Relaxed structures from a DFT study of interstitial H near the interface of Si3N4 on the polar faces of GaN

They can include metastable forms and reference structures, such as a clean host or a free molecule. Learned potentials proposed many of the starting structures, and made any amorphous part.

A periodic cell (Ga150H43N292Si100, net moment 1 μB), relaxed in HSE06:
585
Lattice="11.0371 11.4701 0 -11.9201 11.4701 0 -0.2932 -0.2245 23.9293" pbc="T T T"
H -4.246 10.279 0.026
H 7.238 10.271 0.019
N -1.76 12.687 0.443
N 9.713 12.692 0.451
N -0.411 18.09 0.539
N -2.332 4.36 0.719
N -2.736 15.869 0.681
N -0.07 6.504 0.793
N -7.176 11.089 0.771
N 4.286 11.057 0.757
N -4.93 13.432 0.819
N 6.532 13.408 0.819
N -8.083 14.191 0.845
N 3.392 14.162 0.83
N 0.321 15.022 0.829
N 5.676 16.433 0.769
N -5.796 16.451 0.768
N 1.72 20.319 0.836
N -1.386 21.097 0.789
N 0.746 3.549 0.862
N 3.019 5.777 0.917
N -6.225 8.07 0.902
N 5.252 8.064 0.91
N -0.959 9.593 0.855
N -10.235 11.894 0.854
N 1.226 11.871 0.876
N 2.609 17.234 0.886
N -3.619 18.818 0.927
N -3.195 7.337 0.97
N 2.136 8.826 0.953
N -4.07 10.389 1.013
N 7.408 10.384 1.007
Ga -3.181 13.958 1.25
Ga -2.254 10.953 1.326
Ga 9.222 10.958 1.317
Ga 8.272 13.938 1.268
Ga -1.788 19.3 1.349
Ga 0.4 1.665 1.364
Ga 4.729 6.252 1.429
Ga 0.815 10.16 1.45
Ga 6.068 11.713 1.444
Ga 2.921 12.347 1.447
Ga -0.044 13.136 1.363
Ga -6.23 14.641 1.417
Ga 5.237 14.623 1.413
Ga -0.967 16.333 1.412
Ga 4.304 17.721 1.421
Ga 1.337 18.491 1.369
Ga 0.395 21.645 1.392
Ga 2.565 4.073 1.491
Ga -0.581 4.78 1.526
Ga -3.654 5.538 1.486
Ga 1.734 7.002 1.469
Ga -1.383 7.816 1.465
Ga -7.569 9.337 1.489
Ga 3.898 9.319 1.51
Ga -5.392 11.735 1.451
Ga -8.547 12.371 1.451
Ga 2.139 15.537 1.463
Ga -4.077 17.023 1.459
Ga -4.496 8.605 1.575
Ga 6.989 8.598 1.566
N 0.347 1.723 3.346
N -2.271 10.929 3.312
N 9.21 10.924 3.298
N -0.095 13.205 3.342
N -3.127 13.968 3.27
N 8.339 13.953 3.285
N -0.957 16.294 3.334
N -1.82 19.306 3.312
N 2.557 3.985 3.431
N -0.537 4.784 3.427
N -3.617 5.532 3.406
N 4.803 6.303 3.399
N 1.672 7.066 3.431
N -1.397 7.834 3.399
N -7.577 9.358 3.41
N 3.9 9.35 3.431
N 0.796 10.114 3.415
N 6.077 11.646 3.4
N -5.394 11.658 3.404
N -8.45 12.409 3.404
N 3.026 12.403 3.403
N -6.272 14.724 3.376
N 5.201 14.717 3.374
N 2.122 15.459 3.407
N -4.05 17.01 3.379
N 4.366 17.777 3.391
N 1.244 18.551 3.354
N 0.366 21.582 3.364
N -4.489 8.604 3.479
N 6.995 8.598 3.468
Ga 0.797 3.479 4.036
Ga -2.298 4.238 4.026
Ga 3.019 5.786 4.012
Ga -0.967 9.643 4.018
Ga -4.033 10.42 4.017
Ga 7.446 10.414 4.008
Ga -10.242 11.908 3.988
Ga 1.232 11.916 3.997
Ga -1.837 12.699 3.997
Ga 9.641 12.69 3.998
Ga 6.555 13.445 3.96
Ga -4.911 13.458 3.958
Ga -8.023 14.192 4.036
Ga 3.449 14.189 4.028
Ga 0.354 14.971 3.998
Ga -2.712 15.729 3.981
Ga -5.822 16.492 4.025
Ga 5.644 16.485 4.032
Ga 2.574 17.265 3.98
Ga -0.499 18.062 4.016
Ga -3.573 18.794 4.018
Ga 1.674 20.323 4.022
Ga -1.397 21.106 3.976
Ga -0.076 6.571 4.067
Ga -3.156 7.319 4.055
Ga -6.264 8.076 4.064
Ga 5.221 8.071 4.067
Ga 2.111 8.851 4.05
Ga -7.141 11.149 4.057
Ga 4.332 11.143 4.063
N -4.916 13.449 5.932
N 6.555 13.444 5.933
N -2.709 15.738 5.933
N 2.573 17.266 5.947
N -1.397 21.108 5.936
N -1.392 1.212 5.962
N 0.806 3.493 5.983
N -2.282 4.259 5.968
N 3.019 5.79 5.971
N -0.08 6.567 6.004
N -3.154 7.332 5.988
N -6.263 8.087 5.998
N 5.223 8.084 5.999
N 2.123 8.866 5.994
N -0.963 9.642 5.968
N -4.033 10.407 5.968
N 7.448 10.404 5.959
N -7.14 11.15 6.001
N 4.335 11.15 6.005
N -10.236 11.916 5.962
N 1.24 11.924 5.969
N -1.834 12.687 5.961
N -8.02 14.201 5.985
N 3.452 14.203 5.979
N 0.361 14.975 5.954
N -5.807 16.494 5.966
N 5.661 16.492 5.971
N -0.512 18.045 5.962
N -3.58 18.805 5.959
N 1.684 20.336 5.97
Ga 0.375 1.713 6.633
Ga 2.575 4.008 6.614
Ga -0.51 4.769 6.61
Ga -3.612 5.541 6.583
Ga 4.783 6.289 6.607
Ga 1.706 7.073 6.605
Ga -1.39 7.869 6.619
Ga -4.489 8.621 6.589
Ga 7.001 8.615 6.577
Ga -7.592 9.364 6.616
Ga 3.891 9.362 6.617
Ga -10.675 10.141 6.619
Ga 0.802 10.147 6.629
Ga -2.275 10.909 6.623
Ga 9.21 10.899 6.61
Ga -5.367 11.673 6.603
Ga 6.111 11.667 6.6
Ga -8.478 12.424 6.625
Ga 2.998 12.428 6.624
Ga -0.069 13.197 6.625
Ga 8.309 13.944 6.596
Ga -3.162 13.957 6.587
Ga -6.248 14.705 6.594
Ga 5.222 14.702 6.595
Ga 2.129 15.486 6.599
Ga -0.945 16.252 6.591
Ga -4.038 17.015 6.566
Ga 4.332 17.762 6.604
Ga 1.266 18.547 6.593
Ga -1.821 19.339 6.601
N -2.726 2.486 8.545
N -3.609 5.558 8.515
N 1.714 7.08 8.543
N -4.492 8.627 8.531
N 6.997 8.621 8.52
N -3.166 13.965 8.54
N -6.254 14.702 8.545
N 5.22 14.701 8.546
N -0.932 16.257 8.543
N -4.042 17.03 8.503
N 1.272 18.553 8.535
N -1.813 19.368 8.55
N 0.386 1.716 8.602
N 2.577 4.009 8.568
N -0.492 4.779 8.558
N -6.696 6.284 8.55
N 4.789 6.281 8.551
N -1.379 7.9 8.564
N -7.592 9.352 8.556
N 3.893 9.351 8.554
N -10.665 10.14 8.59
N 0.812 10.146 8.596
N -2.274 10.91 8.58
N 9.212 10.901 8.57
N -5.378 11.662 8.565
N 6.104 11.658 8.561
N -8.477 12.428 8.579
N 3.001 12.433 8.577
N -0.059 13.197 8.597
N 2.132 15.485 8.557
Ga -2.282 4.292 9.131
Ga -0.06 6.594 9.136
Ga -3.156 7.35 9.124
Ga -6.252 8.077 9.146
Ga 5.235 8.075 9.138
Ga -2.717 15.767 9.13
Ga -0.497 18.066 9.139
Ga -3.586 18.819 9.12
Ga -1.395 1.219 9.194
Ga 0.832 3.503 9.242
Ga -5.36 5.011 9.163
Ga 3.013 5.793 9.198
Ga -9.349 8.853 9.223
Ga 2.132 8.855 9.212
Ga -4.043 10.396 9.197
Ga 7.441 10.391 9.185
Ga -7.162 11.135 9.182
Ga 4.316 11.137 9.172
Ga -1.839 12.698 9.197
Ga -4.929 13.445 9.192
Ga 6.545 13.443 9.188
Ga -8.021 14.21 9.216
Ga 3.451 14.216 9.216
Ga 0.389 14.983 9.24
Ga -5.792 16.481 9.159
Ga 2.567 17.266 9.201
Ga -0.939 9.679 9.281
Ga -10.215 11.903 9.283
Ga 1.261 11.912 9.278
Ga -1.376 21.143 9.282
N -3.144 7.374 11.035
N -3.573 18.843 11.034
N -1.415 1.24 11.131
N -2.284 4.337 11.052
N -5.34 4.981 11.113
N 3.008 5.799 11.14
N -0.064 6.632 11.053
N -6.236 8.043 11.082
N 5.252 8.041 11.072
N -7.198 11.087 11.12
N 4.28 11.091 11.106
N -1.859 12.715 11.136
N -2.72 15.809 11.054
N -5.777 16.449 11.111
N 2.564 17.272 11.146
N -0.499 18.103 11.059
N 0.831 3.521 11.235
N -9.334 8.83 11.181
N 2.149 8.832 11.163
N -4.053 10.394 11.167
N 7.432 10.391 11.153
N -4.926 13.429 11.16
N 6.55 13.431 11.154
N -8.019 14.217 11.167
N 3.453 14.226 11.17
N 0.388 15 11.235
N -0.929 9.745 11.307
N -10.202 11.891 11.262
N 1.274 11.901 11.254
N -1.365 21.209 11.315
Ga -0.518 4.86 11.636
Ga -2.704 2.56 11.691
Ga -3.609 5.62 11.716
Ga -6.682 6.249 11.71
Ga 4.799 6.248 11.702
Ga -1.396 7.899 11.71
Ga -4.484 8.584 11.707
Ga 7.003 8.584 11.698
Ga 3.935 9.279 11.73
Ga -5.446 11.627 11.727
Ga 6.036 11.625 11.703
Ga -3.147 14.035 11.702
Ga -0.959 16.337 11.653
Ga -4.047 17.091 11.715
Ga -1.827 19.363 11.73
Ga 0.353 1.706 11.843
Ga 1.675 7.052 11.794
Ga -7.549 9.277 11.752
Ga -0.089 13.185 11.843
Ga -6.253 14.683 11.775
Ga 5.223 14.685 11.771
Ga 1.234 18.52 11.819
Ga 2.611 4.046 11.906
Ga -2.353 11.003 11.862
Ga 9.131 10.998 11.858
Ga -8.431 12.428 11.864
Ga 3.047 12.43 11.855
Ga 2.164 15.523 11.921
Ga -10.55 10.101 12.008
Ga 0.928 10.105 11.979
H 0.212 1.503 13.386
H -8.182 12.583 13.448
H 3.308 12.583 13.437
H -0.236 13.002 13.386
N -2.517 2.949 13.539
N 5.678 11.485 13.537
N -0.679 5.197 13.562
N -3.39 5.771 13.631
N -6.458 6.096 13.605
N 5.017 6.097 13.599
N -1.494 7.825 13.602
N -4.496 8.275 13.596
N 6.992 8.279 13.588
N -5.817 11.488 13.564
N -2.979 14.429 13.553
N -1.122 16.673 13.585
N -3.833 17.248 13.629
N -1.919 19.287 13.627
N 1.395 7.148 13.711
N -7.417 8.674 13.746
N 4.067 8.684 13.715
N 0.962 18.602 13.743
N 2.971 4.255 13.775
N 2.51 15.755 13.797
N 1.565 9.837 13.912
N -2.899 11.482 13.939
N 8.605 11.471 13.919
N -6.334 14.599 13.873
N 5.141 14.602 13.867
H -0.009 4.541 13.99
N -9.905 9.814 13.963
H -0.456 16.01 14.009
Si -2.315 4.571 14.067
Si -3.078 7.414 14.144
H -7.21 9.609 14.127
H 4.277 9.617 14.099
H -5.362 14.846 14.087
H 6.109 14.862 14.082
Si -2.762 16.049 14.079
Si -3.512 18.886 14.146
Si -0.228 6.842 14.212
Si -5.98 7.604 14.198
Si 5.504 7.607 14.181
Si -0.656 18.308 14.265
H 0.445 2.649 14.436
Si 2.384 8.359 14.437
Si -7.355 16.111 14.352
Si 4.113 16.116 14.359
H -2.157 10.99 14.488
H 9.337 10.974 14.473
H 0.018 14.145 14.464
Si 1.947 19.808 14.486
Si -4.517 11.19 14.629
Si 6.981 11.185 14.594
Si -6.314 12.812 14.598
Si 5.185 12.815 14.567
Si -3.081 13.196 14.716
Si 8.415 13.186 14.7
N 0.559 3.39 15.131
Si 2.19 3.886 15.233
Si 0.886 10.64 15.188
N 0.117 14.888 15.157
Si -10.563 10.6 15.26
N 6.836 12.846 15.268
N -4.658 12.853 15.296
Si 1.74 15.395 15.271
N -10.382 12.277 15.516
N 1.081 12.312 15.47
N -0.808 10.673 15.648
N -2.265 4.311 15.732
N -2.708 15.81 15.746
N -1.228 22.115 15.683
N -8.536 14.212 15.845
N 2.933 14.23 15.842
N -1.366 1.824 15.9
N -0.419 6.76 15.94
N 5.715 7.648 15.893
N -5.775 7.652 15.908
N -3.001 7.86 15.852
N -4.88 10.18 15.933
N 6.632 10.186 15.905
N -7.256 11.94 15.926
N 4.239 11.964 15.882
N -1.815 13.325 15.908
N -3.437 19.325 15.854
N -0.821 18.262 16.016
N 2.828 8.082 16.12
N -7.209 16.307 16.085
N 4.27 16.311 16.088
Si -0.858 3.443 16.156
N -8.661 8.049 16.176
Si -1.3 14.947 16.172
Si -0.083 0.802 16.282
H -2.428 5.096 16.346
N 1.967 5.25 16.32
Si -0.532 12.295 16.268
Si -8.893 12.659 16.302
Si 2.586 12.665 16.254
Si -4.43 8.592 16.439
Si 7.057 8.598 16.424
H -2.867 16.6 16.354
N 1.518 16.734 16.407
N 1.303 10.076 16.8
Si -1.651 7.577 16.873
Si -7.089 7.933 16.905
Si 4.391 7.944 16.867
N -10.17 10.038 16.904
Si -6.193 10.87 16.929
Si 5.326 10.903 16.879
Si -2.102 19.059 16.9
Si 0.489 5.712 17.026
Si -7.389 14.825 16.991
Si 4.102 14.819 16.977
H -5.511 13.539 17.069
H 5.992 13.542 17.052
Si 3.434 5.406 17.168
Si 3.014 16.871 17.206
Si 0.062 17.229 17.158
Si -0.34 10.208 17.261
Si -0.787 21.672 17.304
N 4.3 9.615 17.435
Si 2.575 9.274 17.461
N -7.217 9.579 17.534
N -0.388 4.207 17.584
Si -8.952 9.169 17.606
N -0.842 15.691 17.615
N -6.236 13.837 17.728
N 5.262 13.835 17.704
H -5.092 17.526 17.846
H -4.604 6.069 17.865
N -1.125 8.908 17.916
N 2.157 12.833 17.903
N -9.359 12.877 17.937
N -1.602 20.39 17.942
N -0.129 0.321 18.004
N -0.566 11.785 17.983
N -2.017 6.454 18.1
N 4.02 6.726 18.081
N 7.112 8.787 18.137
N -2.502 17.908 18.094
N 3.635 18.174 18.105
N 3.485 4.038 18.197
N -4.375 8.775 18.153
N -5.057 11.6 18.18
N 6.436 11.611 18.156
N 3.072 15.479 18.202
H 1.608 12.096 18.317
N 0.658 6.739 18.378
H -9.898 12.134 18.353
N 0.179 18.225 18.591
H -3.144 13.607 18.656
H 8.328 13.664 18.739
Si -3.481 6.017 18.817
Si -3.97 17.463 18.799
Si -4.086 10.367 18.876
Si 7.395 10.38 18.865
Si 2.254 14.198 18.93
Si -9.258 14.248 18.959
N -1.774 2.244 19.129
Si -1.363 3.929 19.054
N 2.202 8.957 19.148
Si 5.479 12.76 19.135
N -2.244 13.674 19.121
Si -1.837 15.36 19.055
Si -6.006 12.758 19.153
Si -0.788 6.572 19.337
N -9.357 8.858 19.34
N -3.545 15.898 19.344
Si -1.087 0.704 19.425
N -3.075 4.449 19.365
Si -1.527 12.146 19.413
Si -1.333 17.989 19.379
N -2.465 10.655 19.485
N 9 10.691 19.499
Si 1.72 7.336 19.558
Si -1.316 9.286 19.627
Si -1.794 20.779 19.642
Si -4.947 8.135 19.723
Si 6.541 8.139 19.698
Si 4.307 6.298 19.81
Si 3.856 17.753 19.824
N 4.566 11.404 19.931
Si 1.179 18.743 19.942
N 1.321 3.108 20.022
N -6.934 11.421 19.951
N 0.891 14.5 19.969
N -0.488 5.051 20.058
N -8.093 13.785 20.112
N 3.417 13.756 20.09
N -0.967 16.451 20.076
N 4.929 7.938 20.226
N -6.481 16.388 20.168
N 5.01 16.382 20.18
N -4.4 18.338 20.243
N 2.568 5.965 20.272
N -3.917 6.896 20.254
N -6.554 7.928 20.273
N -4.821 9.767 20.314
N 6.669 9.766 20.302
N 5.986 13.958 20.346
N 2.142 17.338 20.274
N -2.004 19.253 20.322
Si -4.342 4.055 20.438
N -1.464 7.762 20.362
N -5.514 13.961 20.368
Si -4.794 15.521 20.44
N 0.039 9.876 20.534
Si 1.765 10.055 20.486
N -9.776 11.822 20.518
N 1.728 11.791 20.474
Si -9.747 10.088 20.576
Si 0.708 16.128 20.613
N -0.452 21.377 20.591
Si 1.13 4.764 20.677
Si 4.48 14.835 20.746
Si 4.81 9.745 20.769
Si -6.676 9.755 20.797
Si -8.138 12.225 20.798
Si 3.358 12.198 20.777
Si -7.014 14.85 20.757
Si 0.714 13.059 21.043
Si 1.142 1.647 21.072
H -0.306 10.673 21.081
N -0.904 12.392 21.131
H -0.81 22.19 21.105
N -0.47 0.955 21.15
Si -2.733 7.387 21.482
Si -3.211 18.847 21.469
H -0.275 19.691 21.509
N 3.16 9.856 21.607
N 0.268 18.831 21.555
N -8.322 9.907 21.66
H 0.037 8.309 21.856
Si -4.191 10.104 21.911
Si 7.276 10.096 21.909
N -3.536 11.761 22.131
N -4.123 4.284 22.184
H 1.409 7.481 22.162
N 7.939 11.753 22.152
N -4.55 15.777 22.177
N 8.211 8.745 22.318
N -3.232 8.769 22.31
N 0.346 16.291 22.322
N 0.722 4.925 22.395
N 5.538 10.137 22.38
N -5.93 10.164 22.395
H -4.342 12.314 22.439
N -7.4 15.122 22.413
N 4.081 15.081 22.404
N -2.364 17.492 22.357
Si -1.662 1.262 22.515
N -1.355 3.044 22.541
N -1.986 6.026 22.459
N 0.48 7.68 22.516
H 7.136 12.292 22.491
N -7.841 12.427 22.476
N 3.636 12.383 22.458
Si -2.096 12.719 22.499
N 1.244 13.756 22.533
N -1.789 14.494 22.52
N 1.681 2.356 22.556
H -5.998 6.1 22.574
H 5.506 6.125 22.569
Si -0.598 17.696 22.642
Si -2.942 15.862 22.838
Si -2.537 4.374 22.877
Si 4.049 10.797 22.933
Si -6.126 16.196 22.948
Si 5.338 16.173 22.947
Si -0.307 6.236 22.95
Si -7.413 10.843 22.95
Si 2.992 13.852 23.037
Si -0.052 14.81 23.036
Si 0.374 3.395 23.068
Si -8.488 13.894 23.054
H 1.48 20.095 23.745
H -1.75 20.857 23.7
H -6.473 7.895 23.814
H 4.997 7.892 23.822
H -1.282 9.318 23.766
H -3.964 18.751 23.848
H -3.496 7.247 23.888
H 1.771 8.575 23.866
